Relaxed point defects in Bi2W2O9 (Pbcn)

Each is one defect in a periodic cell, named by the atoms that it adds and removes. Nearby atoms may have rearranged, and its site needn't be the most stable one. Unless it was free, the lattice is the bulk crystal's, which may come from another functional.

O in place of one Bi atom (Bi31O145W32, charge -2, atomic moments summing to 0.8 μB), loosely relaxed in r2SCAN:
208
Lattice="0 0 10.9158 0 -10.8713 5.4579 23.8416 0 0" pbc="T T T"
Bi 19.141 -1.485 0.755
W 13.774 -1.396 0.891
O 15.567 -0.976 1.235
O 11.968 -1.692 1.328
O 8.336 -1.02 1.465
W 10.116 -1.382 1.785
Bi 4.675 -1.427 1.982
O 17.858 -2.681 2.258
O 22.229 -2.486 2.313
O 21.707 -5.262 2.718
O 9.895 -2.901 2.719
O 14.074 -2.55 2.677
O 2.02 -0.173 2.78
O 10.439 -5.681 3.121
O 5.925 -5.489 3.13
O 1.539 -2.931 3.119
O 10.396 -0.236 3.112
O 5.944 -2.774 3.196
O 5.947 -0.052 3.164
Bi 16.608 -6.699 3.471
Bi 19.144 -3.983 3.484
Bi 16.603 -1.25 3.473
W 21.997 -6.78 3.647
W 13.782 -4.061 3.616
W 21.98 -1.346 3.646
O 15.571 -4.475 3.944
O 20.2 -7.188 3.963
O 20.18 -1.759 3.974
O 23.807 -6.48 4.131
O 8.366 -4.435 4.138
O 11.976 -3.739 4.079
O 23.777 -1.037 4.097
O 3.583 -7.15 4.179
O 3.573 -1.715 4.254
W 10.133 -4.049 4.506
W 1.81 -6.777 4.565
W 1.787 -1.328 4.562
Bi 7.218 -6.693 4.731
Bi 4.682 -3.987 4.7
Bi 7.221 -1.185 4.655
Bi 4.676 -9.313 4.809
O 22.24 -8.406 5.042
O 17.872 -8.218 4.983
O 13.523 -5.674 5.029
O 17.892 -5.507 4.983
O 17.859 -2.79 4.985
O 13.531 -0.237 5.028
O 17.892 -0.071 4.983
O 22.237 -2.969 5.054
O 14.064 -8.331 5.409
O 21.69 -5.622 5.437
O 14.089 -2.891 5.4
O 21.667 -0.187 5.434
O 2.026 -10.721 5.499
O 9.825 -8.015 5.485
O 2.064 -5.279 5.519
O 9.852 -2.55 5.462
O 10.397 -10.663 5.843
O 6.102 -5.206 5.798
O 10.396 -5.211 5.824
O 1.473 -2.494 5.849
O 5.932 -10.844 5.947
O 6.095 -8.166 5.905
O 1.59 -7.956 5.872
O 5.935 -2.601 5.923
Bi 16.613 -9.641 6.208
Bi 19.167 -6.935 6.203
Bi 16.607 -4.214 6.208
Bi 19.159 -1.497 6.194
W 13.781 -1.396 6.35
W 22.01 -9.552 6.377
W 13.767 -6.829 6.353
W 21.996 -4.121 6.382
O 20.197 -9.142 6.706
O 15.561 -6.429 6.689
O 20.193 -3.705 6.708
O 15.569 -0.984 6.698
O 23.805 -9.814 6.841
O 11.945 -7.14 6.787
O 23.797 -4.431 6.846
O 11.971 -1.702 6.79
O 8.355 -6.379 6.905
O 3.537 -3.608 6.91
O 8.345 -1 6.936
O 3.618 -9.282 6.972
Bi 7.29 -4.014 7.241
W 10.133 -1.381 7.249
W 1.847 -9.522 7.294
W 10.117 -6.815 7.253
W 1.812 -4.124 7.297
Bi 7.189 -9.482 7.393
Bi 4.652 -1.469 7.438
O 17.895 -10.833 7.707
O 13.511 -10.635 7.749
O 17.871 -8.118 7.71
O 17.891 -5.404 7.71
O 13.502 -5.207 7.748
O 17.858 -2.687 7.712
O 22.228 -7.913 7.761
O 22.237 -2.481 7.774
O 14.048 -7.978 8.144
O 14.059 -2.553 8.14
O 21.685 -10.704 8.168
O 9.811 -8.312 8.217
O 21.673 -5.261 8.173
O 9.896 -2.899 8.18
O 2.079 -0.169 8.228
O 2.099 -5.587 8.282
O 4.914 -5.599 8.374
O 6.231 -5.627 8.434
O 1.595 -8.358 8.62
O 10.416 -5.67 8.569
O 1.518 -2.944 8.596
O 5.924 -2.856 8.614
O 10.406 -0.243 8.579
O 5.951 -0.083 8.661
Bi 19.182 -9.399 8.919
O 6.184 -8.273 8.871
Bi 16.606 -6.695 8.937
Bi 19.156 -3.981 8.925
Bi 16.606 -1.26 8.932
W 13.775 -9.495 9.077
W 22.005 -6.776 9.099
W 13.762 -4.063 9.079
W 21.969 -1.344 9.104
O 15.569 -9.893 9.392
O 15.56 -4.479 9.401
O 20.181 -1.758 9.43
O 11.954 -9.185 9.531
O 20.19 -7.202 9.452
O 23.779 -6.484 9.539
O 23.792 -1.036 9.546
O 8.341 -4.437 9.602
O 11.962 -3.769 9.553
O 8.365 -9.959 9.72
O 3.59 -1.749 9.693
W 10.127 -9.508 9.998
O 3.563 -7.26 10.024
W 10.094 -4.07 9.972
W 1.775 -1.334 9.991
Bi 4.725 -9.327 10.054
W 1.825 -6.81 10.053
Bi 7.283 -6.804 10.202
Bi 4.553 -3.905 10.23
Bi 7.218 -1.237 10.177
O 17.87 -8.222 10.439
O 17.889 -5.505 10.435
O 17.859 -2.784 10.444
O 17.888 -0.068 10.442
O 22.246 -8.415 10.505
O 13.525 -5.683 10.488
O 22.231 -2.963 10.509
O 13.53 -0.238 10.483
O 14.064 -8.338 10.866
O 21.684 -5.617 10.897
O 14.084 -2.892 10.858
O 9.85 -2.561 10.918
O 21.702 -0.188 10.895
O 2.031 -10.697 10.972
O 9.816 -8.008 10.953
O 2.026 -5.261 10.971
O 10.438 -10.652 11.318
O 5.945 -5.381 11.262
O 10.337 -5.238 11.295
O 1.522 -2.504 11.303
O 5.963 -10.782 11.367
O 1.379 -7.92 11.377
O 5.917 -2.651 11.395
O 5.979 -8.096 11.463
Bi 19.176 -6.933 11.64
Bi 16.622 -9.64 11.666
Bi 16.604 -4.213 11.659
W 21.99 -9.557 11.833
W 13.768 -6.837 11.812
W 21.97 -4.111 11.836
O 15.562 -6.435 12.149
O 20.192 -9.126 12.173
O 11.947 -7.135 12.243
O 20.18 -3.714 12.163
O 23.77 -9.887 12.323
O 23.789 -4.4 12.299
O 3.539 -9.092 12.419
O 3.582 -3.712 12.384
O 8.321 -6.422 12.478
W 1.784 -9.521 12.746
W 10.115 -6.825 12.728
W 1.774 -4.102 12.729
Bi 7.186 -9.618 12.902
Bi 4.644 -6.915 12.86
Bi 7.201 -4.207 12.851
O 17.896 -10.835 13.171
O 13.509 -10.637 13.209
O 17.866 -8.122 13.168
O 22.255 -7.912 13.228
O 17.883 -5.394 13.172
O 13.511 -5.205 13.207
O 21.664 -10.703 13.634
O 14.042 -7.981 13.605
O 9.854 -8.341 13.671
O 2.042 -5.594 13.692
O 1.498 -8.393 14.084
O 5.921 -8.203 14.111
Bi 19.164 -9.408 14.384
W 13.772 -9.499 14.539
O 15.566 -9.893 14.855
O 11.953 -9.196 15.007
O 8.335 -9.943 15.138
W 10.117 -9.506 15.441

O in place of one W atom (Bi32O145W31, charge -2), loosely relaxed in r2SCAN:
208
Lattice="0 0 10.9158 0 -10.8713 5.4579 23.8416 0 0" pbc="T T T"
W 13.755 -1.385 0.909
O 15.548 -0.982 1.236
O 11.934 -1.676 1.35
O 8.32 -0.958 1.53
W 10.101 -1.368 1.827
Bi 4.698 -1.421 1.957
O 17.89 -2.696 2.245
O 22.26 -2.493 2.318
O 21.749 -5.271 2.682
O 14.027 -2.537 2.697
O 2.166 -0.178 2.658
O 9.844 -2.888 2.757
O 10.396 -5.675 3.157
O 5.927 -5.444 3.219
O 1.536 -2.904 3.181
O 5.966 -2.73 3.204
O 10.395 -0.235 3.155
O 5.98 -0.03 3.225
Bi 16.603 -6.693 3.484
Bi 19.165 -4.005 3.472
Bi 16.633 -1.274 3.472
W 22.009 -6.788 3.643
W 13.75 -4.054 3.629
W 21.995 -1.332 3.625
O 20.18 -7.138 3.923
O 15.538 -4.466 3.93
O 20.223 -1.77 3.973
O -0.001 -0.965 4.04
O 23.834 -6.448 4.064
O 11.932 -3.745 4.111
O 8.32 -4.439 4.194
O 3.561 -1.685 4.215
O 3.622 -7.173 4.276
W 10.097 -4.049 4.546
W 1.806 -6.73 4.605
W 1.783 -1.319 4.598
Bi 7.2 -6.688 4.679
Bi 4.686 -3.949 4.718
Bi 7.247 -1.239 4.728
Bi 4.475 -9.379 4.979
O 22.218 -8.338 5.021
O 17.866 -8.224 4.961
O 13.5 -5.67 5.036
O 17.882 -5.5 4.955
O 17.893 -2.796 4.973
O 13.513 -0.229 5.044
O 17.872 -0.098 4.987
O 22.301 -2.909 5.064
O 14.045 -8.326 5.42
O 21.708 -5.569 5.396
O 2.132 -5.143 5.438
O 14.049 -2.888 5.417
O 21.729 -0.155 5.394
O 9.816 -7.981 5.5
O 9.817 -2.547 5.495
O 10.357 -10.635 5.871
O 6.015 -8.073 5.949
O 5.961 -5.347 5.908
O 10.341 -5.205 5.873
O 5.964 -2.638 5.938
O 1.497 -2.454 5.912
O 5.966 -10.83 5.95
O 1.55 -7.709 5.981
Bi 16.614 -9.654 6.2
Bi 19.21 -6.985 6.181
Bi 16.624 -4.222 6.207
Bi 19.16 -1.477 6.199
W 22.054 -9.575 6.327
W 13.75 -6.821 6.362
W 22.03 -4.087 6.365
W 13.753 -1.39 6.366
O 23.676 -10.013 6.675
O 20.107 -9.102 6.729
O 15.539 -6.413 6.688
O 20.237 -3.686 6.712
O 15.54 -0.987 6.714
O 11.929 -7.112 6.811
O -0.001 -4.442 6.789
O 11.931 -1.682 6.806
O 8.309 -6.412 6.997
O 3.605 -3.639 6.972
O 8.317 -0.986 6.964
O 3.981 -9.138 7.106
W 10.095 -6.806 7.286
W 1.827 -4.105 7.261
W 10.097 -1.377 7.281
Bi 7.239 -9.598 7.433
Bi 4.598 -7.006 7.437
Bi 7.213 -4.209 7.431
Bi 4.663 -1.441 7.464
O 17.907 -10.85 7.691
O 17.84 -8.106 7.694
O 22.234 -7.961 7.746
O 17.878 -5.385 7.71
O 17.873 -2.674 7.693
O 13.49 -10.628 7.765
O 1.934 -9.741 7.841
O 13.488 -5.192 7.762
O 22.305 -2.502 7.798
O 21.633 -10.717 8.13
O 21.771 -5.282 8.143
O 9.843 -8.328 8.219
O 14.029 -7.975 8.156
O 2.125 -5.617 8.204
O 9.845 -2.891 8.22
O 14.022 -2.537 8.16
O 2.063 -0.183 8.169
O 10.38 -5.671 8.614
O 1.495 -2.986 8.585
O 10.369 -0.234 8.608
O 5.974 -0.071 8.647
O 6.011 -8.163 8.719
O 5.952 -5.47 8.693
O 5.966 -2.76 8.66
Bi 19.231 -9.403 8.803
O 1.553 -9.061 8.836
Bi 16.615 -6.698 8.936
Bi 19.174 -3.971 8.913
Bi 16.605 -1.253 8.913
W 13.76 -9.49 9.094
W 21.995 -6.809 9.064
W 13.752 -4.055 9.094
W 22.006 -1.33 9.105
O 15.553 -9.895 9.399
O 20.205 -7.157 9.357
O 0.063 -6.597 9.433
O 15.541 -4.448 9.414
O 20.195 -1.8 9.361
O 11.939 -9.18 9.569
O 3.511 -7.279 9.572
O 11.933 -3.751 9.569
O 3.608 -1.801 9.6
O 23.804 -1.004 9.587
O 8.327 -9.89 9.666
O 8.319 -4.439 9.679
W 10.105 -9.479 10.011
W 1.819 -6.682 10.028
W 10.098 -4.044 10.014
W 1.826 -1.307 9.99
Bi 4.709 -9.422 10.13
Bi 4.689 -3.94 10.144
Bi 7.222 -1.217 10.126
Bi 7.198 -6.67 10.164
O 17.856 -8.194 10.432
O 17.883 -5.498 10.442
O 17.873 -2.789 10.419
O 17.904 -0.069 10.424
O 22.236 -8.368 10.493
O 13.501 -5.672 10.495
O 22.252 -2.94 10.523
O 13.507 -0.231 10.5
O 21.808 -5.625 10.837
O 21.532 -0.157 10.79
O 14.058 -8.322 10.878
O 2.144 -5.195 10.928
O 14.043 -2.888 10.881
O 2.093 -10.691 10.98
O 9.811 -7.981 10.962
O 9.819 -2.542 10.96
O 10.357 -10.637 11.331
O 1.566 -7.848 11.344
O 10.349 -5.203 11.337
O 1.585 -2.453 11.345
O 5.97 -10.792 11.381
O 5.932 -8.088 11.394
O 5.939 -5.371 11.415
O 5.967 -2.646 11.378
Bi 16.622 -9.631 11.628
Bi 19.194 -1.496 11.609
Bi 19.132 -6.926 11.668
Bi 16.611 -4.194 11.657
W 22.001 -9.535 11.819
W 13.749 -6.821 11.823
W 22.028 -4.13 11.821
O 20.225 -3.749 12.128
O 20.208 -9.143 12.151
O 15.534 -6.403 12.164
O 23.829 -9.786 12.258
O 11.929 -7.123 12.265
O 0.015 -4.376 12.268
O 3.598 -9.113 12.424
O 3.625 -3.626 12.43
O 8.311 -6.4 12.469
W 10.096 -6.808 12.746
W 1.819 -9.505 12.756
W 1.837 -4.016 12.753
Bi 7.195 -9.578 12.93
Bi 7.213 -4.171 12.886
Bi 4.648 -6.926 12.956
O 17.896 -10.821 13.166
O 13.483 -10.629 13.224
O 17.873 -8.111 13.162
O 22.249 -7.924 13.221
O 17.89 -5.41 13.153
O 13.467 -5.189 13.216
O 21.726 -10.72 13.567
O 14.026 -7.975 13.616
O 2.135 -5.545 13.633
O 9.834 -8.327 13.68
O 1.569 -8.389 14.107
O 5.985 -8.148 14.131
Bi 19.173 -9.41 14.385
W 13.755 -9.491 14.552
O 15.547 -9.898 14.862
O 11.932 -9.186 15.021
O 8.31 -9.881 15.142
W 10.1 -9.479 15.466
O 2.244 -10.707 16.267

O in place of one W atom (Bi32O145W31, charge -4), loosely relaxed in r2SCAN:
208
Lattice="0 0 10.9158 0 -10.8713 5.4579 23.8416 0 0" pbc="T T T"
W 13.74 -1.392 0.927
O 15.53 -0.982 1.254
O 11.924 -1.68 1.38
O 8.3 -0.973 1.548
W 10.075 -1.371 1.842
Bi 4.562 -1.451 2.081
O 17.887 -2.693 2.257
O 22.248 -2.53 2.336
O 21.667 -5.307 2.669
O 14.021 -2.542 2.718
O 2.255 -0.647 2.735
O 9.827 -2.891 2.782
O 1.522 -3.08 3.148
O 10.412 -5.681 3.172
O 5.961 -5.51 3.204
O 5.972 -2.771 3.241
O 10.375 -0.234 3.169
O 5.926 -0.008 3.239
Bi 16.626 -6.702 3.494
Bi 19.185 -3.998 3.47
Bi 16.639 -1.27 3.487
W 22.01 -6.809 3.644
W 13.749 -4.062 3.647
W 22.002 -1.361 3.644
O 20.178 -7.199 3.952
O 23.804 -6.378 3.985
O 15.534 -4.469 3.951
O 20.201 -1.804 3.994
O 11.93 -3.751 4.122
O 23.79 -1.063 4.108
O 3.62 -7.207 4.157
O 8.329 -4.491 4.225
W 1.867 -1.28 4.324
O 3.721 -1.855 4.354
W 1.794 -6.775 4.467
W 10.094 -4.062 4.565
Bi 7.155 -6.696 4.719
Bi 7.186 -1.229 4.708
Bi 4.498 -9.356 4.809
Bi 4.617 -3.939 4.762
O 22.281 -8.335 5.04
O 17.871 -8.236 4.974
O 17.888 -5.515 4.973
O 17.885 -2.806 4.984
O 17.878 -0.105 4.998
O 13.497 -5.678 5.051
O 22.256 -2.951 5.084
O 13.505 -0.243 5.052
O 14.037 -8.335 5.438
O 21.677 -5.603 5.4
O 14.038 -2.899 5.439
O 21.669 -0.169 5.394
O 9.839 -7.983 5.52
O 2.125 -5.313 5.491
O 9.806 -2.563 5.515
O 1.448 -7.989 5.607
O 1.601 -2.615 5.763
O 10.348 -10.647 5.889
O 10.363 -5.209 5.895
O 5.866 -10.788 5.971
O 5.868 -8.079 5.994
O 5.981 -5.361 5.958
O 5.987 -2.671 5.955
Bi 16.622 -9.654 6.219
Bi 19.235 -7 6.184
Bi 16.637 -4.232 6.221
Bi 19.187 -1.503 6.188
W 22.099 -9.574 6.355
W 13.752 -6.829 6.38
W 22.016 -4.129 6.385
W 13.745 -1.396 6.381
O 20.129 -9.101 6.74
O 15.54 -6.428 6.705
O 20.205 -3.69 6.729
O 15.53 -0.99 6.722
O 23.697 -10.02 6.757
O 11.937 -7.116 6.835
O 23.796 -4.47 6.812
O 11.921 -1.678 6.82
O 8.32 -6.431 6.998
O 3.685 -3.689 6.966
O 8.297 -1.009 6.996
W 1.807 -3.935 7.127
O 3.819 -9.011 7.313
W 10.096 -6.81 7.303
W 10.079 -1.375 7.295
Bi 7.151 -9.576 7.426
Bi 7.22 -4.149 7.425
Bi 4.612 -1.48 7.428
Bi 4.58 -6.817 7.528
O 17.902 -10.847 7.703
O 17.852 -8.113 7.707
O 17.888 -5.393 7.727
O 17.871 -2.683 7.706
O 13.475 -10.628 7.775
O 22.25 -7.96 7.766
O 13.493 -5.195 7.776
O 22.281 -2.51 7.821
O 21.626 -10.746 8.143
O 1.945 -7.824 8.12
O 21.693 -5.292 8.144
O 2.083 -0.12 8.149
O 2.598 -9.081 8.152
O 9.854 -8.331 8.239
O 14.026 -7.979 8.176
O 9.856 -2.893 8.238
O 14.016 -2.539 8.177
O 2.131 -5.39 8.258
O 1.471 -2.804 8.449
O 10.374 -5.67 8.632
O 10.351 -0.231 8.622
O 6.031 -8.108 8.714
O 5.989 -5.425 8.701
O 5.969 -2.733 8.658
O 5.856 -0.033 8.695
Bi 19.263 -9.399 8.814
Bi 19.196 -3.971 8.908
Bi 16.617 -1.265 8.933
Bi 16.633 -6.707 8.953
W 13.752 -9.497 9.11
W 22.022 -6.801 9.081
W 13.756 -4.059 9.11
W 22.009 -1.323 9.12
O 15.542 -9.906 9.411
O 20.201 -7.199 9.403
O 15.542 -4.447 9.429
O 20.19 -1.787 9.391
O 23.835 -6.499 9.48
O 11.935 -9.194 9.591
O 11.937 -3.756 9.581
O 3.591 -1.86 9.557
O 23.796 -0.972 9.596
O 8.315 -9.874 9.679
O 8.327 -4.421 9.7
O 3.775 -7.035 9.778
W 1.891 -6.704 9.839
W 10.087 -9.486 10.021
W 10.099 -4.041 10.033
W 1.824 -1.328 9.972
Bi 4.654 -9.313 10.144
Bi 7.218 -6.658 10.171
Bi 4.646 -3.957 10.163
Bi 7.116 -1.223 10.173
O 17.863 -8.209 10.439
O 17.876 -2.786 10.435
O 17.896 -0.074 10.438
O 22.232 -8.38 10.501
O 13.504 -5.68 10.508
O 17.89 -5.506 10.452
O 22.245 -2.94 10.539
O 13.488 -0.245 10.512
O 21.716 -5.618 10.848
O 21.559 -0.152 10.806
O 2.124 -10.707 10.858
O 14.057 -8.332 10.895
O 2.101 -5.227 10.894
O 14.033 -2.896 10.902
O 1.613 -8.001 11.046
O 9.817 -7.987 10.977
O 9.826 -2.54 10.982
O 10.335 -10.65 11.343
O 1.558 -2.501 11.295
O 5.934 -10.805 11.403
O 6.007 -8.092 11.434
O 5.955 -5.363 11.418
O 10.358 -5.205 11.351
O 5.93 -2.654 11.389
Bi 19.17 -6.946 11.643
Bi 19.208 -1.491 11.62
Bi 16.637 -9.644 11.653
Bi 16.633 -4.196 11.677
W 21.994 -9.554 11.814
W 13.753 -6.829 11.838
W 21.997 -4.136 11.83
O 20.19 -3.716 12.143
O 23.814 -9.852 12.181
O 20.195 -9.14 12.163
O 15.534 -6.412 12.18
O 11.934 -7.13 12.274
O 23.806 -4.437 12.256
O 3.633 -9.112 12.351
O 3.616 -3.651 12.41
O 8.327 -6.408 12.477
W 1.829 -9.531 12.594
W 1.82 -4.121 12.667
W 10.099 -6.815 12.762
Bi 7.137 -9.605 12.917
Bi 4.64 -6.898 12.913
Bi 7.187 -4.159 12.899
O 17.891 -10.83 13.18
O 13.475 -10.633 13.232
O 17.877 -8.122 13.172
O 22.258 -7.959 13.231
O 17.892 -5.408 13.167
O 13.468 -5.195 13.231
O 2.151 -5.653 13.542
O 21.719 -10.721 13.57
O 14.023 -7.981 13.634
O 9.841 -8.333 13.698
O 1.526 -8.311 13.838
O 5.909 -8.213 14.158
Bi 19.187 -9.414 14.39
W 13.744 -9.499 14.566
O 15.532 -9.911 14.884
O 11.928 -9.2 15.034
O 8.296 -9.856 15.183
W 10.08 -9.487 15.484
O 2.318 -10.769 16.283

O in place of one W atom (Bi32O145W31, charge -1, atomic moments summing to 0.8 μB), loosely relaxed in r2SCAN:
208
Lattice="0 0 10.9158 0 -10.8713 5.4579 23.8416 0 0" pbc="T T T"
W 13.751 -1.385 0.908
O 15.542 -0.983 1.231
O 11.92 -1.677 1.348
O 8.311 -0.956 1.508
W 10.098 -1.372 1.819
Bi 4.71 -1.41 1.93
O 17.894 -2.698 2.245
O 22.276 -2.493 2.328
O 21.787 -5.271 2.69
O 14.019 -2.539 2.694
O 2.058 -0.163 2.704
O 9.819 -2.887 2.753
O 10.368 -5.671 3.142
O 10.376 -0.234 3.145
O 5.929 -5.447 3.222
O 1.528 -2.907 3.194
O 5.961 -2.726 3.198
O 5.981 -0.031 3.206
Bi 16.606 -6.697 3.483
Bi 19.163 -4.01 3.475
Bi 16.636 -1.275 3.471
W 13.748 -4.056 3.629
W 21.988 -1.338 3.634
W 22.027 -6.789 3.651
O 20.201 -7.137 3.922
O 15.533 -4.466 3.929
O 20.22 -1.771 3.967
O 0.015 -6.47 4.102
O 11.919 -3.746 4.102
O 23.836 -0.971 4.078
O 3.639 -7.175 4.228
O 8.306 -4.452 4.203
O 3.545 -1.673 4.184
W 10.096 -4.044 4.542
W 1.83 -6.744 4.616
W 1.772 -1.337 4.619
Bi 7.226 -6.661 4.699
Bi 4.683 -3.934 4.702
Bi 7.242 -1.235 4.713
Bi 4.621 -9.372 4.773
O 22.221 -8.34 5.037
O 17.873 -8.222 4.96
O 13.492 -5.665 5.04
O 17.883 -5.501 4.955
O 17.895 -2.798 4.974
O 13.507 -0.225 5.047
O 17.874 -0.098 4.985
O 22.3 -2.908 5.072
O 2.269 -10.701 5.38
O 14.039 -8.323 5.417
O 21.722 -5.568 5.403
O 14.038 -2.886 5.414
O 21.723 -0.15 5.399
O 9.806 -7.975 5.485
O 2.161 -5.162 5.453
O 9.801 -2.546 5.49
O 5.988 -10.805 5.926
O 10.346 -10.632 5.862
O 5.989 -8.076 5.935
O 5.938 -5.363 5.924
O 10.343 -5.201 5.864
O 5.968 -2.645 5.93
O 1.513 -2.465 5.94
O 1.636 -7.736 5.999
Bi 16.618 -9.653 6.198
Bi 19.211 -6.981 6.181
Bi 16.625 -4.221 6.209
Bi 19.16 -1.475 6.206
W 22.06 -9.576 6.337
W 13.75 -6.82 6.362
W 22.039 -4.089 6.374
W 13.75 -1.389 6.365
O 23.7 -10.008 6.672
O 20.125 -9.103 6.737
O 15.535 -6.413 6.686
O 20.25 -3.685 6.724
O 15.535 -0.988 6.712
O 11.92 -7.114 6.809
O 0.015 -4.445 6.793
O 11.918 -1.68 6.801
O 4.014 -9.229 7.047
O 8.3 -6.41 6.959
O 3.62 -3.647 6.986
O 8.304 -0.974 6.964
W 10.095 -6.808 7.272
W 1.832 -4.108 7.281
W 10.092 -1.375 7.274
Bi 7.259 -9.601 7.445
Bi 4.644 -6.907 7.411
Bi 7.224 -4.192 7.439
Bi 4.655 -1.466 7.464
O 17.909 -10.85 7.69
O 17.85 -8.107 7.693
O 17.884 -5.387 7.707
O 17.878 -2.676 7.693
O 13.484 -10.633 7.767
O 22.253 -7.966 7.763
O 13.481 -5.198 7.766
O 22.331 -2.503 7.806
O 1.773 -9.74 7.967
O 21.653 -10.717 8.137
O 21.78 -5.285 8.146
O 9.831 -8.326 8.206
O 14.022 -7.977 8.152
O 2.132 -5.618 8.224
O 9.821 -2.89 8.211
O 14.01 -2.54 8.157
O 2.081 -0.182 8.179
O 10.36 -5.67 8.601
O 1.509 -2.992 8.605
O 10.365 -0.235 8.601
O 5.961 -8.184 8.666
O 5.93 -5.486 8.664
O 5.976 -2.757 8.661
O 5.956 -0.04 8.659
Bi 19.229 -9.406 8.81
Bi 16.62 -6.699 8.935
Bi 19.181 -3.971 8.915
Bi 16.609 -1.255 8.914
O 1.306 -9.118 8.955
W 13.758 -9.491 9.092
W 21.999 -6.808 9.075
W 13.748 -4.057 9.093
W 22.021 -1.333 9.109
O 15.548 -9.895 9.397
O 20.211 -7.158 9.361
O 15.535 -4.448 9.411
O 20.213 -1.8 9.36
O 3.461 -7.336 9.54
O 0.066 -6.58 9.453
O 11.928 -9.183 9.56
O 11.917 -3.752 9.56
O 3.626 -1.793 9.605
O 23.82 -0.992 9.602
O 8.314 -9.882 9.657
O 8.3 -4.449 9.663
W 10.102 -9.476 10.001
W 1.816 -6.676 10.049
W 10.091 -4.044 10
W 1.835 -1.287 10.009
Bi 4.706 -9.42 10.141
Bi 7.255 -1.207 10.138
Bi 7.209 -6.661 10.176
Bi 4.677 -3.907 10.165
O 17.863 -8.197 10.431
O 17.883 -5.5 10.441
O 17.878 -2.788 10.419
O 17.906 -0.07 10.423
O 22.245 -8.364 10.505
O 13.491 -5.666 10.499
O 22.265 -2.935 10.531
O 13.497 -0.228 10.502
O 21.81 -5.62 10.844
O 21.549 -0.158 10.801
O 14.046 -8.32 10.874
O 9.803 -7.976 10.945
O 2.187 -5.19 10.941
O 14.03 -2.887 10.878
O 9.802 -2.545 10.95
O 2.117 -10.699 10.981
O 10.342 -10.635 11.322
O 10.338 -5.201 11.323
O 5.975 -10.795 11.381
O 5.933 -8.081 11.379
O 1.564 -7.84 11.37
O 5.949 -5.36 11.405
O 5.98 -2.627 11.38
O 1.604 -2.439 11.359
Bi 16.624 -9.63 11.628
Bi 19.195 -1.496 11.612
Bi 19.133 -6.923 11.671
Bi 16.615 -4.193 11.656
W 22.007 -9.535 11.828
W 13.747 -6.82 11.822
W 22.037 -4.128 11.826
O 20.24 -3.748 12.138
O 20.22 -9.137 12.164
O 15.528 -6.403 12.16
O 0.002 -9.796 12.252
O 11.918 -7.12 12.263
O 0.036 -4.375 12.257
O 3.605 -9.104 12.436
O 8.298 -6.406 12.43
O 3.638 -3.614 12.438
W 10.092 -6.81 12.731
W 1.82 -9.505 12.764
W 1.842 -4.014 12.76
Bi 7.219 -9.597 12.9
Bi 4.644 -6.897 12.942
Bi 7.221 -4.169 12.893
O 17.899 -10.823 13.164
O 13.477 -10.633 13.226
O 17.875 -8.113 13.162
O 22.274 -7.928 13.233
O 17.889 -5.411 13.153
O 13.461 -5.194 13.22
O 21.745 -10.72 13.574
O 14.022 -7.979 13.612
O 2.144 -5.539 13.64
O 9.825 -8.326 13.666
O 1.571 -8.402 14.121
O 5.968 -8.173 14.122
Bi 19.178 -9.411 14.384
W 13.753 -9.493 14.55
O 15.543 -9.901 14.863
O 11.925 -9.183 15.016
O 8.307 -9.88 15.124
W 10.099 -9.476 15.455
